Relaxed structures from a DFT study of the aqueous equilibrium [TiO(C2H4O2)(H2O)4]²⁺ ⇌ [TiO(C2H3O2)(H2O)4]⁺ + H⁺; ligand, in any protonation state: acetate

They can include metastable forms and fragments. Learned potentials proposed many of the starting structures.

A dissolved species (2 C, 12 H, 7 O and 1 Ti atoms, charge +2, singlet), relaxed in B3LYP-D4 in a continuum of water:
22
pbc="F F F"
Ti 1.279 -0.37 -0.931
O -0.761 0.343 0.067
C -1.256 0.331 1.191
C -2.596 0.903 1.517
O -0.55 -0.222 2.175
H -3.069 1.297 0.612
H -2.472 1.704 2.263
H -3.226 0.122 1.972
O 0.102 -0.095 -2.627
O 1.631 1.672 -0.879
O 0.386 -2.23 -0.693
O 1.961 -0.485 1.021
O 2.63 -0.838 -1.676
H -0.738 0.393 -2.572
H 0.613 -2.965 -1.288
H -0.995 -0.181 3.042
H 0.906 2.299 -0.711
H -0.563 -2.298 -0.491
H 2.244 2.092 -1.507
H 2.674 -1.1 1.263
H 1.283 -0.501 1.73
H 0.515 0.128 -3.479

A dissolved species (2 C, 14 H, 8 O and 1 Ti atoms, charge +2, singlet), relaxed in B3LYP-D4 in a continuum of water:
25
pbc="F F F"
Ti -1.03 -0.609 0.095
O -0.163 1.369 0.212
C 0.943 1.897 0.351
C 1.156 3.367 0.232
O 1.979 1.114 0.603
H 1.696 3.557 -0.711
H 1.788 3.728 1.058
H 0.193 3.889 0.218
O -1.287 0.355 -1.851
O 0.988 -1.266 -0.719
O -1.701 -2.086 -1.367
O -0.027 -0.458 2.021
O -2.502 -0.173 0.618
O -1.123 -2.551 1.095
H 2.812 1.608 0.719
H -1.656 1.252 -1.794
H -0.465 0.443 -2.364
H 1.204 -2.209 -0.795
H 1.761 -0.835 -0.315
H -1.2 -2.915 -1.444
H -1.782 -1.727 -2.266
H -0.122 -1.275 2.54
H 0.925 -0.257 1.999
H -1.965 -3.029 1.002
H -0.425 -3.187 0.862

A dissolved species (2 C, 12 H, 7 O and 1 Ti atoms, charge +2, singlet), relaxed in B3LYP-D4 in a continuum of water:
22
pbc="F F F"
Ti 0.599 1.464 -0.573
O -0.483 -0.679 -0.215
C -0.671 -1.412 0.75
C -1.34 -2.745 0.673
O -0.245 -0.995 1.943
H -2.185 -2.774 1.379
H -1.688 -2.935 -0.349
H -0.623 -3.523 0.98
O 0.469 1.616 1.468
O -1.39 1.933 -0.819
O 2.355 0.333 -0.216
O 0.738 0.675 -2.473
O 1.2 2.929 -0.878
H -0.449 -1.615 2.667
H 0.997 2.235 1.999
H 0.299 0.8 1.988
H -2.084 1.26 -0.933
H -1.682 2.749 -1.259
H 2.506 0.003 0.687
H 2.539 -0.408 -0.818
H 0.855 1.23 -3.262
H 0.283 -0.143 -2.737

A dissolved species (2 C, 12 H, 7 O and 1 Ti atoms, charge +2, singlet), relaxed in B3LYP-D4 in a continuum of water:
22
pbc="F F F"
Ti -1.018 -0.579 0.514
O -0.264 0.373 -1.147
C 0.617 1.171 -1.505
C 0.836 1.515 -2.936
O 1.388 1.693 -0.581
H 1.07 2.584 -3.045
H 1.712 0.942 -3.285
H -0.04 1.237 -3.531
O 1.231 -0.6 1.252
O -1.049 1.237 1.506
O -1.254 -1.574 2.326
O -0.429 -2.349 -0.386
O -2.585 -0.615 0.118
H 2.051 2.31 -0.945
H 1.714 0.202 0.985
H 1.425 -0.722 2.195
H -1.871 1.605 1.872
H -0.313 1.521 2.074
H -0.517 -2.02 2.777
H -2.052 -2.109 2.474
H 0.416 -2.769 -0.15
H -1.069 -3.055 -0.583

A dissolved species (2 C, 12 H, 7 O and 1 Ti atoms, charge +2, singlet), relaxed in B3LYP-D4 in a continuum of water:
22
pbc="F F F"
Ti -1.46 -0.11 0.201
O 1.745 1.439 0.333
C 1.536 0.583 -0.644
C 2.629 0.281 -1.607
O 0.425 0.04 -0.705
H 3.368 -0.352 -1.086
H 2.232 -0.257 -2.474
H 3.137 1.208 -1.91
O -1.617 -1.947 -0.763
O -0.29 -1.306 1.545
O -0.872 1.582 1.257
O -2.833 -0.296 1.307
O -2.205 0.7 -1.195
H 2.631 1.85 0.313
H -1.618 -1.969 -1.736
H -1.075 -2.694 -0.454
H 0.681 -1.282 1.552
H -0.581 -1.381 2.469
H 0.075 1.826 1.234
H -1.18 1.672 2.175
H -2.899 -0.503 2.255
H -1.832 0.917 -2.067

A dissolved species (2 C, 14 H, 8 O and 1 Ti atoms, charge +2, singlet), relaxed in B3LYP-D4 in a continuum of water:
25
pbc="F F F"
Ti -0.451 -0.135 -0.314
O 1.201 -0.012 0.697
C 2.345 0.625 0.699
C 3.424 -0.015 1.519
O 2.513 1.681 0.073
H 4.34 0.588 1.499
H 3.068 -0.134 2.554
H 3.623 -1.023 1.123
O 0.105 1.806 -0.677
O -0.603 -1.48 1.353
O -1.719 0.668 -1.93
O -1.899 0.886 0.839
O -2.128 -1.537 -0.564
O 0.358 -1.017 -1.616
H -1.902 -2.47 -0.403
H 1.094 1.964 -0.513
H -1.74 0.187 -2.775
H -0.162 2.158 -1.543
H 0.071 -1.295 2.03
H -2.168 1.786 0.585
H -2.701 0.419 1.13
H -2.64 0.897 -1.715
H 0.001 -1.407 -2.433
H -1.451 -1.619 1.809
H -2.577 -1.522 -1.426

A dissolved species (2 C, 10 H, 6 O and 1 Ti atoms, charge +2, singlet), relaxed in B3LYP-D4 in a continuum of water:
19
pbc="F F F"
Ti -0.22 1.212 0.617
O 0.974 -0.087 -0.382
C 0.959 -1.294 -0.697
C 2.029 -1.889 -1.54
O -0.048 -2.016 -0.288
H 1.699 -1.805 -2.59
H 2.96 -1.323 -1.418
H 2.172 -2.953 -1.308
O -2.015 1.805 1.422
O -0.079 -0.115 2.187
O 0.723 2.433 1.057
O -0.863 1.808 -1.24
H 0.018 -2.951 -0.561
H -2.824 1.279 1.289
H -2.272 2.744 1.415
H -0.239 0.172 3.103
H -0.411 -1.026 2.097
H -1.069 2.742 -1.421
H -1.495 1.265 -1.744

A dissolved species (2 C, 10 H, 6 O and 1 Ti atoms, charge +2, singlet), relaxed in B3LYP-D4 in a continuum of water:
19
pbc="F F F"
Ti -0.223 -0.5 -0.563
O -0.818 0.085 1.291
C -0.381 1.269 1.085
C -0.469 2.366 2.071
O 0.155 1.417 -0.074
H -0.989 2.036 2.978
H -0.992 3.218 1.608
H 0.553 2.699 2.311
O -0.498 -2.445 -0.09
O 1.688 -0.97 0.154
O -1.71 -0.445 -1.429
O 0.795 -0.265 -2.299
H -0.032 -2.912 0.628
H 0.371 0.104 -3.095
H -2.341 -0.67 -2.135
H -1.364 -2.874 -0.221
H 2.356 -0.264 0.212
H 1.747 -0.062 -2.334
H 2.153 -1.787 -0.099

A dissolved species with 12 outer waters (2 C, 36 H, 19 O and 1 Ti atoms, charge +2, singlet), relaxed in B3LYP-D4 in a continuum of water:
58
pbc="F F F"
Ti -0.394 1.169 -0.883
O -0.302 -1.263 0.015
C -0.778 -1.754 1.042
C -0.842 -3.23 1.283
O -1.255 -0.949 1.968
H -1.894 -3.528 1.413
H -0.4 -3.771 0.439
H -0.311 -3.477 2.215
O -0.407 1.536 1.146
O -2.409 0.833 -0.715
O 1.606 0.818 -0.912
O -0.559 0.171 -2.641
O -0.328 2.73 -1.34
H -1.626 -1.417 2.795
H 0.265 2.163 1.577
H -0.581 0.766 1.725
H -2.818 -0.081 -0.807
H -2.879 1.334 0.009
H 2.257 1.473 -0.5
H 1.976 -0.102 -0.886
H 0.159 0.272 -3.344
H -0.823 -0.798 -2.619
O -3.481 -1.545 -1.108
H -3.542 -2.081 -0.302
H -2.788 -1.983 -1.653
O 0.173 -3.596 -4.421
H 0.338 -4.545 -4.313
H 1.036 -3.157 -4.224
O 1.314 0.281 -4.463
H 1.946 1 -4.308
H 1.808 -0.551 -4.253
O -1.211 -2.381 -2.45
H -0.766 -2.909 -3.165
H -0.685 -2.517 -1.642
O 2.005 2.859 4.743
H 1.303 2.445 5.269
H 2.765 2.263 4.842
O -2.257 -2.056 4.074
H -1.8 -2.871 4.34
H -2.198 -1.472 4.848
O 0.206 5.662 1.686
H 0.508 6.366 2.282
H -0.759 5.647 1.796
O 3.135 2.604 0.199
H 2.562 2.871 0.963
H 3.952 2.261 0.592
O 2.227 -1.788 -0.997
H 1.34 -1.955 -0.615
H 2.863 -2.197 -0.39
O 1.309 3.205 2.116
H 1.549 3.085 3.068
H 0.926 4.114 2.026
O 2.385 -2.12 -3.717
H 3.278 -2.385 -3.984
H 2.398 -2.069 -2.73
O -3.283 2.344 1.288
H -3.83 1.927 1.972
H -2.381 2.349 1.654

A dissolved species with 12 outer waters (2 C, 36 H, 19 O and 1 Ti atoms, charge +2, singlet), relaxed in B3LYP-D4 in a continuum of water:
58
pbc="F F F"
Ti -0.581 0.78 -0.234
O -2.466 -0.818 0.335
C -2.542 -1.619 1.275
C -3.553 -2.721 1.324
O -1.699 -1.503 2.273
H -4.121 -2.664 2.266
H -4.23 -2.659 0.464
H -3.025 -3.688 1.316
O -0.463 0.85 1.801
O -2.135 2.083 -0.371
O 0.499 -0.984 -0.12
O -1.079 0.135 -2.102
O 0.601 1.865 -0.575
H -1.742 -2.231 3.017
H 0.435 1.049 2.209
H -0.831 0.049 2.242
H -3.053 1.698 -0.5
H -1.993 2.782 -1.087
H 1.008 -1.175 0.719
H 1.119 -1.165 -0.883
H -0.825 0.755 -2.843
H -0.904 -0.803 -2.427
O -0.445 -2.211 -3.082
H 0.514 -2.102 -2.886
H -0.73 -2.971 -2.552
O 2.2 1.299 -2.788
H 3.083 1.694 -2.594
H 1.675 1.513 -1.986
O 2.959 2.658 0.592
H 2.104 2.477 0.133
H 2.938 3.605 0.804
O -1.557 -3.245 4.082
H -1.994 -2.991 4.91
H -0.577 -3.179 4.256
O 2.037 -1.357 -2.268
H 2.9 -1.791 -2.192
H 2.211 -0.417 -2.542
O 1.918 -1.452 2.102
H 2.078 -0.523 2.399
H 2.789 -1.794 1.846
O -1.685 3.733 -2.355
H -1.126 3.187 -2.955
H -1.14 4.5 -2.121
O -0.248 1.914 -3.904
H -0.412 1.793 -4.852
H 0.722 1.815 -3.772
O 1.978 1.214 2.705
H 2.447 1.779 2.039
H 2.146 1.607 3.575
O -4.448 0.818 -0.643
H -3.977 -0.011 -0.414
H -4.718 0.711 -1.568
O 4.503 2.441 -1.762
H 4.077 2.51 -0.877
H 5.243 1.827 -1.639
O 1.097 -2.917 4.335
H 1.62 -3.733 4.335
H 1.398 -2.417 3.539

A dissolved species with 12 outer waters (2 C, 36 H, 19 O and 1 Ti atoms, charge +2, singlet), relaxed in B3LYP-D4 in a continuum of water:
58
pbc="F F F"
Ti -1.265 0.791 -0.645
O 1.57 2.583 0.5
C 1.684 2.018 -0.668
C 2.987 2.096 -1.397
O 0.708 1.423 -1.154
H 3.768 1.618 -0.785
H 2.91 1.594 -2.367
H 3.27 3.151 -1.531
O -0.94 -0.638 -2.072
O -0.026 -0.431 0.609
O -1.137 2.118 0.962
O -2.744 0.082 0
O -1.869 2.014 -1.81
H 2.426 3.075 0.849
H -0.051 -0.684 -2.523
H -1.188 -1.59 -1.884
H 0.776 -0.839 0.191
H -0.404 -1.126 1.202
H -0.226 2.441 1.112
H -1.493 1.77 1.84
H -2.961 -0.454 0.827
H -1.313 2.593 -2.399
O 0.49 -3.857 0.12
H 0.931 -4.72 0.124
H 1.177 -3.19 -0.13
O -5.509 -2.397 2.849
H -5.585 -2.648 3.784
H -5.686 -3.218 2.362
O -1.352 -3.229 -1.765
H -2.229 -3.608 -1.6
H -0.76 -3.556 -1.04
O -3.128 -1.201 2.236
H -2.392 -1.854 2.257
H -3.966 -1.674 2.461
O 3.575 3.814 1.386
H 4.36 3.249 1.468
H 3.387 4.151 2.302
O 2.03 -1.704 -0.58
H 2.951 -1.548 -0.323
H 1.967 -1.504 -1.546
O 3.036 4.75 3.874
H 2.784 5.688 3.871
H 2.283 4.297 4.285
O -0.779 -2.574 2.151
H -0.268 -2.627 2.973
H -0.335 -3.187 1.514
O -2.176 1.188 3.185
H -2.549 0.301 2.957
H -1.52 1.021 3.879
O 0.24 -3.474 -4.04
H -0.384 -3.516 -3.28
H 0.753 -4.295 -3.994
O -0.325 3.522 -3.432
H -0.508 4.474 -3.385
H 0.597 3.435 -3.142
O 1.412 -1.198 -3.179
H 1.88 -0.678 -3.849
H 1.115 -2.041 -3.613

A dissolved species with 12 outer waters (2 C, 36 H, 19 O and 1 Ti atoms, charge +2, singlet), relaxed in B3LYP-D4 in a continuum of water:
58
pbc="F F F"
Ti -0.9 -0.204 -0.683
O 1.569 2.235 -0.278
C 1.855 1.365 -1.204
C 3.184 1.443 -1.885
O 1.018 0.491 -1.497
H 3.3 2.435 -2.347
H 3.978 1.337 -1.128
H 3.281 0.656 -2.641
O -0.442 -1.973 -1.539
O 0.433 -0.742 0.805
O -1.014 1.583 0.353
O -2.307 -0.891 0.151
O -1.62 0.527 -2.193
H 2.306 2.958 -0.082
H 0.234 -1.979 -2.268
H -0.32 -2.775 -0.931
H 1.267 -1.27 0.623
H 0.147 -0.865 1.749
H -0.17 2.081 0.317
H -1.306 1.54 1.317
H -2.295 -1.613 0.855
H -1.259 1.313 -2.635
O -0.271 -3.96 0.132
H -0.868 -3.645 0.85
H 0.616 -3.965 0.526
O 3.253 4.022 0.219
H 4.1 3.674 0.539
H 2.904 4.606 0.945
O -2.006 -2.781 1.953
H -2.755 -3.199 2.405
H -1.529 -2.238 2.627
O -1.209 -1.004 -4.616
H -1.324 -0.372 -5.342
H -1.471 -0.51 -3.81
O -1.81 1.422 2.854
H -1.575 2.201 3.383
H -2.808 1.358 2.883
O -4.473 1.223 2.804
H -4.659 0.899 1.885
H -4.81 0.529 3.392
O 1.262 -1.521 -3.557
H 0.471 -1.347 -4.124
H 1.42 -0.677 -3.092
O 2.159 5.615 2.108
H 2.632 6.449 2.26
H 2.097 5.205 2.986
O 2.719 -3.41 -2.076
H 2.226 -4.244 -2.033
H 2.216 -2.853 -2.708
O 2.658 -2.034 0.289
H 2.939 -2.647 0.985
H 2.662 -2.565 -0.548
O -4.755 0.411 0.216
H -5.462 -0.228 0.041
H -3.919 -0.097 0.112
O -0.558 -0.94 3.286
H 0.004 -0.971 4.074
H -1.016 -0.06 3.291

A dissolved species with 12 outer waters (2 C, 38 H, 20 O and 1 Ti atoms, charge +2, singlet), relaxed in B3LYP-D4 in a continuum of water:
61
pbc="F F F"
Ti 0.193 0.776 -0.77
O -0.885 -1.256 -0.354
C -1.488 -1.759 0.602
C -1.956 -3.181 0.6
O -1.722 -1.026 1.664
H -3.033 -3.216 0.823
H -1.751 -3.649 -0.369
H -1.435 -3.729 1.4
O -0.741 1.481 1.055
O -1.868 1.452 -1.163
O 1.413 0.002 0.845
O -0.386 0.268 -2.768
O 0.906 2.233 -0.99
H -2.207 -1.504 2.427
H -0.217 2.057 1.685
H -1.118 0.739 1.569
H -2.282 1.692 -0.319
H -2.475 0.826 -1.632
H 1.119 0.077 1.793
H 1.736 -0.939 0.745
H 0.225 -0.19 -3.4
H -1.297 -0.079 -2.923
O 1.809 -0.258 -1.688
H 1.663 -1.226 -1.805
H 2.764 -0.12 -1.432
O 2.233 -2.541 0.721
H 1.892 -2.851 -0.146
H 3.198 -2.604 0.652
O 1.135 -0.898 -4.677
H 1.963 -1.254 -4.317
H 0.694 -1.665 -5.076
O 4.399 0.146 -1.186
H 4.403 0.538 -0.28
H 4.897 -0.682 -1.109
O 0.969 0.314 3.479
H 0.882 1.293 3.413
H 0.108 0.007 3.802
O 0.69 2.947 2.727
H 1.374 3.323 2.116
H 0.236 3.708 3.16
O 0.963 -2.839 -1.711
H 0.808 -3.444 -2.451
H 0.089 -2.493 -1.436
O 2.492 3.686 0.81
H 1.94 3.29 0.099
H 3.137 2.972 1.008
O -2.914 -2.098 3.669
H -2.401 -2.827 4.055
H -3.774 -2.491 3.447
O 3.868 1.291 1.23
H 4.263 1.025 2.074
H 2.999 0.83 1.184
O -0.581 5.072 3.937
H -0.572 5.019 4.906
H -1.522 5.131 3.706
O -3.008 -0.389 -2.742
H -3.647 -0.167 -3.468
H -3.275 -1.25 -2.388
O -4.681 0.342 -4.748
H -5.623 0.307 -4.517
H -4.603 -0.216 -5.539

A dissolved species with 12 outer waters (2 C, 38 H, 20 O and 1 Ti atoms, charge +2, singlet), relaxed in B3LYP-D4 in a continuum of water:
61
pbc="F F F"
Ti -0.435 0.382 -0.356
O -1.308 -1.626 0.125
C -1.623 -2.267 1.132
C -1.985 -3.718 1.074
O -1.638 -1.66 2.297
H -2.988 -3.867 1.502
H -1.956 -4.074 0.038
H -1.275 -4.29 1.692
O -0.625 0.904 1.748
O -2.478 1.093 -0.076
O 1.147 -0.475 0.777
O -1.612 -0.08 -2.111
O 0.146 1.887 -0.743
H -1.906 -2.251 3.084
H -1.167 1.704 1.965
H -0.998 0.15 2.247
H -2.587 1.773 0.625
H -2.872 1.514 -0.887
H 1.616 0.135 1.401
H 1.858 -1.027 0.365
H -1.417 0.594 -2.799
H -1.413 -0.97 -2.509
O 0.879 -0.492 -1.809
H 0.947 -1.475 -1.727
H 1.81 -0.146 -1.806
O -2.274 -3.12 4.327
H -2.328 -2.597 5.144
H -3.148 -3.533 4.235
O 1.157 -3.194 -1.357
H 1.991 -2.952 -0.896
H 0.536 -3.397 -0.64
O -2.195 3.062 1.814
H -1.761 3.722 1.214
H -2.672 3.55 2.501
O 3.307 -1.883 -0.16
H 3.813 -1.714 0.671
H 3.563 -1.155 -0.766
O -0.97 2.302 -3.349
H -0.495 2.574 -4.149
H -0.347 2.407 -2.603
O 2.787 1.143 2.175
H 2.867 1.786 1.429
H 2.535 1.66 2.955
O -1.194 -2.568 -3.088
H -1.093 -2.623 -4.051
H -0.356 -2.91 -2.727
O 2.754 2.529 -0.167
H 2.988 3.456 -0.324
H 1.796 2.443 -0.386
O -0.812 4.399 -0.087
H -1.384 4.703 -0.808
H -0.447 3.539 -0.4
O -3.459 2.534 -2.147
H -4.144 2.108 -2.685
H -2.662 2.559 -2.721
O 3.428 0.4 -1.74
H 3.345 1.244 -1.232
H 3.86 0.623 -2.578
O 4.54 -1.025 2.147
H 4.396 -1.556 2.945
H 3.963 -0.234 2.258

A dissolved species (2 C, 11 H, 7 O and 1 Ti atoms, charge +1, singlet), relaxed in B3LYP-D4 in a continuum of water:
21
pbc="F F F"
Ti -0.51 -0.745 -0.745
O 1.688 1.905 -0.475
C 1.956 0.848 0.125
C 3.16 0.713 1.011
O 1.213 -0.214 0.013
H 2.84 0.388 2.013
H 3.71 1.659 1.077
H 3.816 -0.074 0.605
O -0.841 -2.218 0.689
O -1.349 0.509 1.203
O -2.565 -0.686 -1.205
O -0.468 1.131 -1.692
O -0.086 -1.743 -1.957
H -0.797 1.286 1.386
H 0.326 1.629 -1.314
H -2.26 0.843 1.195
H -1.33 -2.002 1.501
H -1.058 -3.132 0.441
H -2.957 -1.412 -1.718
H -3.237 -0.383 -0.572
H -1.25 1.698 -1.582

A dissolved species (2 C, 11 H, 7 O and 1 Ti atoms, charge +1, singlet), relaxed in B3LYP-D4 in a continuum of water:
21
pbc="F F F"
Ti 0.979 -0.301 -0.581
O -0.076 2.672 0.339
C -1.045 1.817 0.201
C -2.416 2.292 0.534
O -0.837 0.636 -0.165
H -2.582 2.089 1.606
H -2.509 3.372 0.368
H -3.161 1.73 -0.043
O -0.523 -2.204 -0.495
O 2.468 -1.821 -0.628
O 1.001 -0.824 1.535
O 0.778 -0.376 -2.414
O 1.88 1.078 -0.352
H 0.803 2.22 0.109
H -1.377 -2.022 -0.072
H -0.178 -2.991 -0.042
H 2.67 -2.304 0.19
H 2.432 -2.478 -1.343
H 1.126 -0.093 2.162
H 0.288 -1.378 1.893
H 0.279 -1.115 -2.801

A dissolved species (2 C, 9 H, 6 O and 1 Ti atoms, charge +1, singlet), relaxed in B3LYP-D4 in a continuum of water:
18
pbc="F F F"
Ti 0.152 0.049 -1.06
O 0.473 0.455 1.003
C -0.754 0.76 1.13
C -1.36 1.168 2.425
O -1.452 0.66 0.057
H -1.771 0.26 2.899
H -2.186 1.871 2.257
H -0.598 1.595 3.089
O -0.06 -1.907 -0.192
O 0.704 1.635 -1.665
O 2.098 -0.638 -1.277
O -0.813 -0.566 -2.431
H 0.493 -2.18 0.559
H 2.833 -0.013 -1.397
H -1.478 -1.273 -2.472
H 1.416 2.213 -1.341
H -0.137 -2.675 -0.782
H 2.44 -1.415 -0.803

A dissolved species (2 C, 11 H, 7 O and 1 Ti atoms, charge +1, singlet), relaxed in B3LYP-D4 in a continuum of water:
21
pbc="F F F"
Ti 0.827 -0.263 -0.012
O 0.002 1.666 0.394
C -0.595 1.244 1.436
C -1.477 2.121 2.256
O -0.412 0.014 1.708
H -2.487 2.089 1.813
H -1.538 1.753 3.288
H -1.122 3.16 2.226
O 0.389 -2.223 0.777
O -1.165 -0.633 -1.115
O 2.297 -0.077 0.674
O 1.572 -1.672 -1.477
O 1.194 0.968 -1.755
H 1.185 0.564 -2.639
H -1.278 -0.287 -2.014
H -1.532 -1.531 -1.13
H 0.444 -2.975 0.165
H 2.475 -1.519 -1.802
H 0.638 1.763 -1.807
H -0.439 -2.318 1.275
H 1.021 -1.843 -2.26

A dissolved species with 12 outer waters (2 C, 35 H, 19 O and 1 Ti atoms, charge +1, singlet), relaxed in B3LYP-D4 in a continuum of water:
57
pbc="F F F"
Ti 0.764 0.256 2.046
O 0.071 2.262 2.608
C -0.824 1.799 3.372
C -1.813 2.672 4.072
O -0.861 0.53 3.485
H -2.737 2.685 3.469
H -2.059 2.259 5.059
H -1.436 3.699 4.16
O -0.075 -1.721 2.365
O -0.992 0.407 0.631
O 1.965 0.169 3.166
O 1.79 -0.963 0.669
O 1.618 1.621 0.658
H 2.211 1.266 -0.048
H -0.845 0.652 -0.302
H -1.685 -0.294 0.608
H -0.178 -2.27 1.547
H 2.13 -1.837 0.996
H 1.004 2.251 0.199
H -0.963 -1.736 2.784
H 1.375 -1.115 -0.224
O -0.997 0.908 -2.094
H -1.927 0.59 -2.188
H -0.585 0.996 -2.993
O 0.478 1.17 -4.35
H 1.062 1.856 -3.944
H 1.012 0.348 -4.327
O 3.169 0.88 -1.488
H 2.826 0.039 -1.833
H 4.115 0.727 -1.336
O -2.904 -1.587 0.501
H -3.038 -1.593 1.473
H -2.219 -2.272 0.332
O -2.724 -1.42 3.28
H -3.127 -1.809 4.071
H -2.327 -0.568 3.56
O -0.639 -3.106 0.073
H -0.505 -4.055 -0.066
H -0.192 -2.642 -0.676
O 2.034 2.999 -2.937
H 2.56 2.311 -2.475
H 1.361 3.252 -2.271
O 0.06 3.177 -0.93
H -0.532 3.88 -0.622
H -0.513 2.491 -1.345
O 1.967 -1.252 -4.057
H 1.833 -1.943 -4.725
H 2.929 -1.123 -4.02
O 0.576 -1.394 -1.672
H -0.016 -0.622 -1.818
H 1.113 -1.462 -2.494
O 2.765 -3.287 1.603
H 2.101 -3.718 2.166
H 2.949 -3.935 0.905
O -3.502 -0.199 -1.873
H -3.388 -0.646 -1.005
H -4.237 0.419 -1.744

A dissolved species with 12 outer waters (2 C, 35 H, 19 O and 1 Ti atoms, charge +1, singlet), relaxed in B3LYP-D4 in a continuum of water:
57
pbc="F F F"
Ti -0.834 0.318 0.475
O -1.545 2.106 1.481
C -2.005 1.431 2.451
C -2.627 2.07 3.647
O -1.871 0.17 2.353
H -3.391 1.413 4.082
H -1.833 2.22 4.399
H -3.05 3.049 3.388
O -1.101 -1.766 0.927
O -2.933 0.265 -0.379
O 0.725 0.409 1.073
O -0.388 -0.688 -1.305
O -0.641 1.933 -0.883
H -0.433 1.815 -1.844
H -2.924 0.237 -1.359
H -3.428 -0.539 -0.085
H -0.668 -2.425 0.314
H 0.559 -0.668 -1.63
H -0.037 2.651 -0.545
H -0.794 -2.018 1.842
H -1.002 -0.538 -2.065
O -0.294 1.796 -3.579
H -0.294 2.65 -4.035
H 0.434 1.256 -3.989
O 0.06 -3.72 -0.505
H -0.21 -3.709 -1.436
H 1.02 -3.484 -0.517
O 1.592 0.116 -4.552
H 2.373 0.518 -4.961
H 1.911 -0.266 -3.7
O 2.162 -0.718 -2.022
H 2.524 0.049 -1.517
H 2.454 -1.518 -1.525
O -0.002 -2.534 3.248
H -0.24 -1.987 4.012
H 0.898 -2.23 2.984
O 2.66 -2.841 -0.353
H 2.649 -2.426 0.546
H 3.42 -3.442 -0.368
O 2.815 1.406 -0.419
H 3.657 1.356 0.056
H 2.136 1.062 0.21
O 1.285 2.67 2.66
H 1.106 1.814 2.212
H 2.213 2.615 2.934
O 2.286 -1.571 2.036
H 3.044 -1.22 2.526
H 1.783 -0.78 1.709
O 1.179 3.704 0.026
H 1.171 3.532 0.995
H 1.912 3.131 -0.28
O -3.861 -2.064 0.705
H -2.894 -2.162 0.856
H -4.093 -2.768 0.082
O -2.295 0.05 -3.084
H -2.623 -0.485 -3.822
H -1.717 0.751 -3.47

A dissolved species with 12 outer waters (2 C, 35 H, 19 O and 1 Ti atoms, charge +1, singlet), relaxed in B3LYP-D4 in a continuum of water:
57
pbc="F F F"
Ti -0.627 1.288 -0.66
O -1.033 4.385 0.426
C -2.143 3.715 0.482
C -3.335 4.415 1.038
O -2.214 2.521 0.1
H -3.55 3.98 2.027
H -3.155 5.491 1.14
H -4.204 4.22 0.393
O -2.375 -0.515 -0.435
O 0.648 -0.282 -1.038
O -0.409 0.71 1.364
O -1.267 1.303 -2.395
O 0.451 2.574 -0.629
H -0.304 3.789 0.024
H -3.256 -0.09 -0.292
H -2.183 -1.041 0.371
H 1 -0.821 -0.272
H 0.474 -0.916 -1.798
H 0.531 0.806 1.71
H -0.675 -0.215 1.566
H -1.886 0.607 -2.673
O 3.127 2.275 0.065
H 3.388 1.59 -0.593
H 2.21 2.506 -0.207
O 3.355 0.315 -1.91
H 2.412 0.146 -1.719
H 3.779 -0.572 -1.832
O 2.129 0.775 2.095
H 2.427 1.057 2.992
H 2.594 1.346 1.43
O -4.585 1.03 -0.129
H -3.916 1.725 0.042
H -5.077 0.941 0.701
O -1.159 -1.978 1.623
H -1.588 -2.305 2.427
H -1.07 -2.765 1.013
O 1.926 -3.475 -1.109
H 1.901 -2.859 -0.347
H 1.426 -3.016 -1.818
O 1.639 -1.68 1.025
H 0.801 -1.893 1.48
H 1.987 -0.886 1.497
O 4.392 -2.28 -1.802
H 3.588 -2.801 -1.571
H 5.014 -2.451 -1.078
O 0.306 -2.058 -2.929
H -0.652 -2.301 -2.849
H 0.454 -1.78 -3.845
O -2.207 -2.597 -2.174
H -3.012 -2.803 -2.672
H -2.404 -1.798 -1.623
O -0.876 -3.994 -0.149
H 0.055 -3.998 -0.442
H -1.375 -3.629 -0.914
O 2.956 1.56 4.602
H 3.337 0.834 5.121
H 2.23 1.896 5.152

A dissolved species with 12 outer waters (2 C, 35 H, 19 O and 1 Ti atoms, charge +1, singlet), relaxed in B3LYP-D4 in a continuum of water:
57
pbc="F F F"
Ti -0.783 0.361 -0.764
O -1.116 3.32 0.689
C -2.239 2.665 0.632
C -3.437 3.345 1.199
O -2.316 1.532 0.108
H -3.171 3.884 2.118
H -3.783 4.088 0.46
H -4.238 2.62 1.382
O -2.464 -1.118 -0.524
O 0.439 -1.216 -1.298
O -0.386 -0.323 1.235
O -1.335 0.594 -2.504
O 0.342 1.627 -0.573
H -0.394 2.765 0.222
H -2.922 -1.154 0.351
H -2.149 -2.039 -0.682
H 1.241 -1.382 -0.723
H 0.753 -1.23 -2.262
H 0.509 -0.063 1.55
H -0.563 -1.261 1.519
H -1.963 -0.035 -2.895
O 2.623 -1.565 0.188
H 2.583 -2.286 0.834
H 2.606 -0.727 0.71
O -1.132 -3.548 -0.718
H -0.433 -2.938 -1.027
H -1.067 -3.492 0.26
O 2.423 1.147 -4.198
H 3.282 1.071 -3.717
H 1.926 1.853 -3.719
O 2.104 0.819 1.37
H 1.655 1.344 0.667
H 2.52 1.449 1.976
O -2.24 0.668 3.203
H -1.87 0.297 4.036
H -1.541 0.516 2.537
O 4.386 -1.775 -1.925
H 3.883 -2.238 -2.613
H 3.773 -1.725 -1.155
O 1.004 3.074 -2.8
H 1.573 3.802 -2.511
H 0.769 2.589 -1.972
O 1.218 -1.218 -3.776
H 1.891 -1.895 -3.944
H 1.672 -0.344 -3.951
O -3.521 -1.38 1.988
H -4.453 -1.525 2.209
H -3.213 -0.598 2.519
O 4.81 0.777 -2.843
H 4.875 1.354 -2.066
H 4.679 -0.133 -2.475
O -1.167 -2.783 1.977
H -2.094 -2.482 2.128
H -0.865 -3.168 2.814
O -1.242 -0.456 5.538
H -1.044 -1.395 5.394
H -0.397 -0.072 5.821
